Relaxed crystal structures

NpPd8 (I4/mmm), relaxed in r2SCAN:
{"group": "I4/mmm", "cell": {"a": 8.426, "c": 4.066}, "sites": [["Np", "2a", 0, 0, 0], ["Pd", "8h", 0.3311, 0.3311, 0], ["Pd", "8i", 0.3346, 0, 0]]}

MnAu8 (I4/mmm), relaxed in r2SCAN:
{"group": "I4/mmm", "cell": {"a": 8.718, "c": 4.103}, "sites": [["Mn", "2a", 0, 0, 0], ["Au", "8h", 0.3371, 0.3371, 0], ["Au", "8i", 0.3298, 0, 0]]}
